Relaxed structures: I4/mmm CsAuCl3(112) on Fd-3m Si(110)

1 cell of CsAuCl3(112) on 4 of Si(110), with [11-1] along [1-10]; the film is strained by +4.8% and +2.7% in the plane and −2.9% along its normal. The learned potential PET-MAD placed the film on the substrate, for up to three pairs of terminations. DFT then relaxed up to 6 Å on each side of the interface, with the rest of the substrate held and the rest of the film rigid, and the same atoms of each slab alone.

The interface (12 Au, 36 Cl, 12 Cs, 8 H and 96 Si atoms), relaxed in r2SCAN+rVV10:
164
Lattice="7.6806 0 0 0 10.862 0 0 0 60.48" pbc="T T F"
H 0.008 2.223 7.559
H 3.848 2.223 7.559
H 1.932 4.58 7.558
H 5.772 4.58 7.558
H 0.008 7.654 7.559
H 3.848 7.654 7.559
H 1.932 10.011 7.558
H 5.772 10.011 7.558
Si 1.927 0.02 8.774
Si 5.768 0.02 8.774
Si 0.008 1.355 8.775
Si 3.849 1.355 8.775
Si 1.927 5.451 8.774
Si 5.768 5.451 8.774
Si 0.008 6.786 8.775
Si 3.849 6.786 8.775
Si 0.006 2.723 10.675
Si 3.846 2.723 10.675
Si 1.927 4.077 10.673
Si 5.767 4.077 10.673
Si 0.006 8.154 10.675
Si 3.846 8.154 10.675
Si 1.927 9.508 10.673
Si 5.767 9.508 10.673
Si 1.922 0.004 12.588
Si 5.763 0.004 12.588
Si 0.004 1.359 12.587
Si 3.844 1.359 12.587
Si 1.922 5.435 12.588
Si 5.763 5.435 12.588
Si 0.004 6.79 12.587
Si 3.844 6.79 12.587
Si 0 2.716 14.502
Si 3.84 2.716 14.502
Si 1.92 4.073 14.502
Si 5.76 4.073 14.502
Si 0 8.146 14.502
Si 3.84 8.146 14.502
Si 1.92 9.504 14.502
Si 5.76 9.504 14.502
Si 1.92 0 16.422
Si 5.76 0 16.422
Si 0 1.358 16.422
Si 3.84 1.358 16.422
Si 1.92 5.431 16.422
Si 5.76 5.431 16.422
Si 0 6.789 16.422
Si 3.84 6.789 16.422
Si 0 2.716 18.342
Si 3.84 2.716 18.342
Si 1.92 4.073 18.342
Si 5.76 4.073 18.342
Si 0 8.146 18.342
Si 3.84 8.146 18.342
Si 1.92 9.504 18.342
Si 5.76 9.504 18.342
Si 1.92 0 20.262
Si 5.76 0 20.262
Si 0 1.358 20.262
Si 3.84 1.358 20.262
Si 1.92 5.431 20.262
Si 5.76 5.431 20.262
Si 0 6.789 20.262
Si 3.84 6.789 20.262
Si 0 2.716 22.182
Si 3.84 2.716 22.182
Si 1.92 4.073 22.182
Si 5.76 4.073 22.182
Si 0 8.146 22.182
Si 3.84 8.146 22.182
Si 1.92 9.504 22.182
Si 5.76 9.504 22.182
Si 1.92 0 24.102
Si 5.76 0 24.102
Si 0 1.358 24.102
Si 3.84 1.358 24.102
Si 1.92 5.431 24.102
Si 5.76 5.431 24.102
Si 0 6.789 24.102
Si 3.84 6.789 24.102
Si 3.838 2.736 26.002
Si 7.676 2.702 26.049
Si 1.903 4.072 26.021
Si 5.768 4.079 26.041
Si 0.005 8.133 26.049
Si 3.843 8.168 26.001
Si 1.913 9.511 26.042
Si 5.778 9.504 26.022
Si 5.768 0.033 27.913
Si 3.834 1.343 27.895
Si 1.912 5.464 27.912
Si 3.847 6.772 27.893
Si 0.027 1.366 28.011
Si 5.752 5.417 27.975
Si 7.655 6.798 28.013
Si 1.93 10.848 27.976
Si 3.908 2.75 29.705
Si 3.773 8.184 29.699
Si 1.999 4.045 29.774
Si 5.682 9.478 29.777
Si 7.67 2.851 29.859
Si 0.011 8.285 29.861
Si 5.735 4.157 29.975
Si 1.948 9.589 29.979
Cl 2.146 5.157 31.541
Cl 5.529 10.585 31.547
Cl 0.139 2.06 31.805
Cl 7.543 7.5 31.811
Au 5.892 4.996 32.082
Au 1.812 10.427 32.086
Cs 3.779 2.508 33.53
Cs 3.914 7.887 33.524
Cl 6.121 5.338 34.446
Cl 1.586 10.788 34.447
Cl 2.168 5.246 35.137
Cl 5.546 10.678 35.15
Au 3.85 5.25 36.724
Cs 7.679 2.574 36.808
Cs 0.013 7.954 36.812
Au 3.825 10.683 36.786
Cl 3.838 2.193 36.869
Cl 3.817 8.312 36.858
Cl 5.505 5.255 38.334
Cl 2.135 10.686 38.419
Cl 1.824 5.257 38.727
Cl 6.133 10.684 38.809
Cs 3.976 2.533 40.385
Cl 0.137 2.897 40.386
Au 0.135 5.256 40.385
Cl 0.133 7.614 40.385
Cs 3.977 7.977 40.386
Au 0.134 10.685 40.385
Cl 6.127 5.255 42.045
Cl 1.817 10.685 41.96
Cl 2.444 5.253 42.435
Cl 5.816 10.688 42.353
Cl 4.125 2.183 44.012
Cs 0.289 2.546 44.012
Au 4.126 5.254 44.012
Cs 0.287 7.964 44.012
Cl 4.129 8.328 44.013
Au 4.127 10.687 44.012
Cl 5.809 5.255 45.587
Cl 2.439 10.686 45.672
Cl 2.127 5.257 45.98
Cl 6.436 10.684 46.062
Cs 4.279 2.533 47.638
Cl 0.44 2.897 47.64
Au 0.438 5.256 47.638
Cl 0.436 7.614 47.638
Cs 4.281 7.977 47.639
Au 0.437 10.685 47.638
Cl 2.116 10.678 49.213
Cl 6.436 5.257 49.273
Cl 6.115 10.686 49.833
Cl 2.714 5.242 50.075
Cs 0.549 2.569 51.163
Cs 0.558 7.933 51.17
Cl 4.384 2.174 51.362
Au 4.572 5.24 51.448
Cl 4.374 8.339 51.357
Au 4.336 10.688 51.37
Cl 6.395 5.231 52.848
Cl 2.472 10.695 52.797

The strained slab of I4/mmm CsAuCl3(112) alone (12 Au, 36 Cl and 12 Cs atoms), relaxed in r2SCAN+rVV10:
60
Lattice="7.6806 0 0 0 10.862 0 0 0 34.56" pbc="T T F"
Cl 1.734 5.239 6.662
Cl 5.535 10.665 6.674
Cl 7.565 2.891 8.121
Au 7.607 5.236 8.111
Cl 7.559 7.581 8.121
Au 7.361 10.664 8.055
Cs 3.7 2.485 8.268
Cs 3.703 7.986 8.267
Cl 1.526 10.664 9.437
Cl 5.829 5.234 9.615
Cl 5.454 10.668 10.211
Cl 2.16 5.236 10.258
Cl 3.773 2.149 11.842
Cs 7.654 2.513 11.789
Au 3.826 5.235 11.833
Cs 7.654 7.956 11.788
Cl 3.776 8.321 11.841
Au 3.776 10.666 11.844
Cl 5.486 5.233 13.416
Cl 2.117 10.664 13.501
Cl 1.805 5.235 13.809
Cl 6.114 10.663 13.892
Cs 3.957 2.511 15.468
Cl 0.118 2.876 15.469
Au 0.116 5.234 15.468
Cl 0.114 7.593 15.468
Cs 3.959 7.956 15.469
Au 0.115 10.663 15.468
Cl 1.798 10.664 17.043
Cl 6.109 5.233 17.128
Cl 5.797 10.666 17.436
Cl 2.425 5.232 17.518
Cl 4.106 2.162 19.094
Cs 0.27 2.525 19.095
Au 4.107 5.232 19.095
Cs 0.268 7.942 19.095
Cl 4.11 8.306 19.096
Au 4.108 10.665 19.095
Cl 5.79 5.233 20.669
Cl 2.42 10.664 20.754
Cl 2.108 5.235 21.062
Cl 6.417 10.663 21.145
Cs 4.26 2.511 22.721
Cl 0.421 2.876 22.722
Au 0.419 5.234 22.721
Cl 0.417 7.593 22.721
Cs 4.262 7.956 22.722
Au 0.418 10.663 22.721
Cl 2.097 10.656 24.295
Cl 6.417 5.235 24.355
Cl 6.096 10.664 24.916
Cl 2.695 5.22 25.157
Cs 0.53 2.547 26.246
Cs 0.539 7.911 26.253
Cl 4.365 2.152 26.445
Cl 4.355 8.318 26.439
Au 4.553 5.218 26.531
Au 4.317 10.667 26.453
Cl 6.376 5.209 27.931
Cl 2.453 10.673 27.88
